Relaxed structures: I4/mmm Bi2O2Se(103) on Fd-3m Si(110)

2 cells of Bi2O2Se(103) on 3 of Si(110), with [010] along [1-10]; the film is strained by −1.1% and −3.5% in the plane and +3.5% along its normal. The learned potential PET-MAD placed the film on the substrate, for up to three pairs of terminations. DFT then relaxed up to 6 Å on each side of the interface, with the rest of the substrate held and the rest of the film rigid, and the same atoms of each slab alone.

The interface (32 Bi, 6 H, 32 O, 16 Se and 72 Si atoms), relaxed in r2SCAN+rVV10:
158
Lattice="3.8403 0 0 0 16.293 0 0 0 60.48" pbc="T T F"
H 0.008 2.223 7.098
H 1.932 4.58 7.098
H 0.008 7.654 7.098
H 1.932 10.011 7.098
H 0.008 13.085 7.098
H 1.932 15.443 7.098
Si 1.927 0.02 8.314
Si 0.008 1.355 8.315
Si 1.927 5.451 8.314
Si 0.008 6.786 8.315
Si 1.927 10.882 8.314
Si 0.008 12.217 8.315
Si 0.006 2.723 10.214
Si 1.927 4.077 10.213
Si 0.006 8.154 10.214
Si 1.927 9.508 10.213
Si 0.006 13.585 10.214
Si 1.927 14.939 10.213
Si 1.922 0.004 12.128
Si 0.004 1.359 12.127
Si 1.922 5.435 12.128
Si 0.004 6.79 12.127
Si 1.922 10.866 12.128
Si 0.004 12.221 12.127
Si 0 2.716 14.041
Si 1.92 4.073 14.041
Si 0 8.146 14.041
Si 1.92 9.504 14.041
Si 0 13.578 14.041
Si 1.92 14.935 14.041
Si 1.92 0 15.962
Si 0 1.358 15.962
Si 1.92 5.431 15.962
Si 0 6.789 15.962
Si 1.92 10.862 15.962
Si 0 12.22 15.962
Si 0 2.716 17.882
Si 1.92 4.073 17.882
Si 0 8.146 17.882
Si 1.92 9.504 17.882
Si 0 13.578 17.882
Si 1.92 14.935 17.882
Si 1.92 0 19.802
Si 0 1.358 19.802
Si 1.92 5.431 19.802
Si 0 6.789 19.802
Si 1.92 10.862 19.802
Si 0 12.22 19.802
Si 0 2.716 21.722
Si 1.92 4.073 21.722
Si 0 8.146 21.722
Si 1.92 9.504 21.722
Si 0 13.578 21.722
Si 1.92 14.935 21.722
Si 1.92 0 23.642
Si 0 1.358 23.642
Si 1.92 5.431 23.642
Si 0 6.789 23.642
Si 1.92 10.862 23.642
Si 0 12.22 23.642
Si 3.839 8.148 25.539
Si 1.919 9.491 25.547
Si 3.839 2.719 25.557
Si 1.919 4.067 25.559
Si 3.839 13.559 25.618
Si 1.919 14.945 25.6
Si 1.918 5.467 27.44
Si 1.918 0.071 27.512
Si 3.838 1.428 27.518
Si 3.839 6.82 27.468
Si 1.918 10.759 27.519
Si 3.839 12.104 27.502
Si 1.918 14.838 29.265
Si 3.838 2.858 29.361
Si 1.918 4.183 29.422
Si 3.838 8.102 29.421
Si 3.838 13.534 29.356
Si 1.918 9.437 29.458
O 1.918 5.064 30.822
O 3.838 13.019 30.941
Bi 3.837 6.525 31.69
Bi 1.917 14.629 32.015
Bi 3.837 11.018 32.089
Se 3.837 0.364 32.151
Bi 1.917 2.944 32.336
Se 1.917 8.392 32.562
O 1.917 11.897 32.864
O 3.837 3.826 33.048
O 3.837 10.625 34.318
O 1.917 2.501 34.456
Bi 1.917 0.113 35.213
Bi 3.838 8.245 35.194
Bi 1.917 11.528 35.152
Bi 3.838 3.452 35.321
Se 3.837 14.089 35.256
Se 1.917 5.903 35.367
O 3.837 1.173 35.992
O 1.917 9.34 35.967
O 3.837 8.012 37.399
O 1.917 16.158 37.399
Bi 3.837 5.747 38.053
Bi 1.916 13.893 38.053
Bi 3.838 0.816 38.24
Se 1.917 3.302 38.15
Bi 1.918 8.962 38.24
Se 3.837 11.448 38.15
O 1.916 6.72 38.898
O 3.836 14.867 38.898
O 3.837 5.426 40.309
O 1.917 13.572 40.309
Bi 3.837 3.161 40.963
Bi 1.916 11.307 40.963
Se 1.917 0.716 41.06
Se 3.837 8.863 41.06
Bi 1.918 6.376 41.15
Bi 3.838 14.523 41.15
O 1.916 4.135 41.808
O 3.836 12.281 41.808
O 3.837 2.84 43.218
O 1.917 10.987 43.218
Bi 3.837 0.575 43.873
Bi 1.916 8.721 43.873
Se 3.837 6.277 43.97
Se 1.917 14.423 43.97
Bi 1.918 3.791 44.06
Bi 3.838 11.937 44.06
O 1.916 1.549 44.718
O 3.836 9.695 44.718
O 3.837 0.254 46.128
O 1.917 8.401 46.128
Bi 1.916 6.136 46.783
Bi 3.837 14.282 46.783
Se 3.837 3.691 46.88
Se 1.917 11.838 46.88
Bi 1.918 1.205 46.97
Bi 3.838 9.351 46.97
O 3.836 7.109 47.628
O 1.916 15.256 47.628
O 1.912 5.77 49.006
O 3.833 13.917 49.006
Bi 1.916 3.547 49.601
Bi 3.836 11.694 49.601
Se 3.836 1.085 49.821
Se 1.916 9.231 49.821
Bi 3.84 6.736 49.941
Bi 1.92 14.882 49.941
O 3.837 4.463 50.494
O 1.917 12.61 50.494
O 1.914 3.232 51.88
O 3.834 11.378 51.88
Bi 1.91 1.118 52.506
Se 1.914 6.54 52.455
Bi 3.83 9.265 52.506
Se 3.834 14.686 52.455
Bi 3.835 4.246 52.706
Bi 1.915 12.393 52.706
O 3.833 1.955 53.334
O 1.913 10.102 53.334

The strained slab of I4/mmm Bi2O2Se(103) alone (32 Bi, 32 O and 16 Se atoms), relaxed in r2SCAN+rVV10:
80
Lattice="3.8403 0 0 0 16.293 0 0 0 35.84" pbc="T T F"
O 1.924 5.016 7.053
O 0.001 13.162 7.053
Bi 1.922 2.645 7.714
Bi 3.84 10.792 7.715
Se 0.001 0.443 7.949
Bi 0.014 5.791 7.887
Se 1.918 8.59 7.95
Bi 1.924 13.937 7.888
O 0.002 3.713 8.555
O 1.919 11.859 8.555
O 1.92 2.47 9.922
O 3.839 10.616 9.923
Bi 1.919 0.177 10.521
Bi 3.838 8.324 10.521
Se 1.914 5.867 10.589
Se 3.838 14.014 10.589
Bi 0.001 3.365 10.802
Bi 1.919 11.511 10.803
O 3.84 1.16 11.425
O 1.918 9.306 11.425
O 3.839 7.977 12.81
O 1.919 16.123 12.81
Bi 3.838 5.711 13.464
Bi 1.918 13.858 13.464
Se 1.918 3.267 13.561
Se 3.838 11.413 13.561
Bi 3.84 0.781 13.651
Bi 1.92 8.927 13.651
O 1.918 6.685 14.309
O 3.838 14.832 14.309
O 3.839 5.391 15.72
O 1.919 13.537 15.72
Bi 3.838 3.126 16.374
Bi 1.918 11.272 16.374
Se 1.918 0.681 16.471
Se 3.838 8.828 16.471
Bi 1.92 6.341 16.561
Bi 3.84 14.488 16.561
O 1.918 4.099 17.219
O 3.838 12.246 17.219
O 3.839 2.805 18.629
O 1.919 10.951 18.629
Bi 3.838 0.54 19.284
Bi 1.918 8.686 19.284
Se 3.838 6.242 19.381
Se 1.918 14.388 19.381
Bi 1.92 3.756 19.471
Bi 3.84 11.902 19.471
O 1.918 1.514 20.129
O 3.838 9.66 20.129
O 3.839 0.219 21.539
O 1.919 8.366 21.539
Bi 1.918 6.101 22.194
Bi 3.838 14.247 22.194
Se 3.838 3.656 22.291
Se 1.918 11.803 22.291
Bi 1.92 1.17 22.381
Bi 3.84 9.316 22.381
O 3.838 7.074 23.038
O 1.918 15.221 23.038
O 1.914 5.735 24.417
O 3.834 13.882 24.417
Bi 1.918 3.512 25.012
Bi 3.838 11.659 25.012
Se 3.838 1.05 25.232
Se 1.917 9.196 25.232
Bi 0.001 6.7 25.352
Bi 1.921 14.847 25.352
O 3.838 4.428 25.905
O 1.918 12.575 25.905
O 1.916 3.196 27.291
O 3.836 11.343 27.291
Bi 1.912 1.083 27.917
Se 1.915 6.505 27.866
Bi 3.832 9.229 27.917
Se 3.836 14.651 27.866
Bi 3.837 4.211 28.117
Bi 1.917 12.357 28.117
O 3.835 1.92 28.745
O 1.915 10.067 28.745
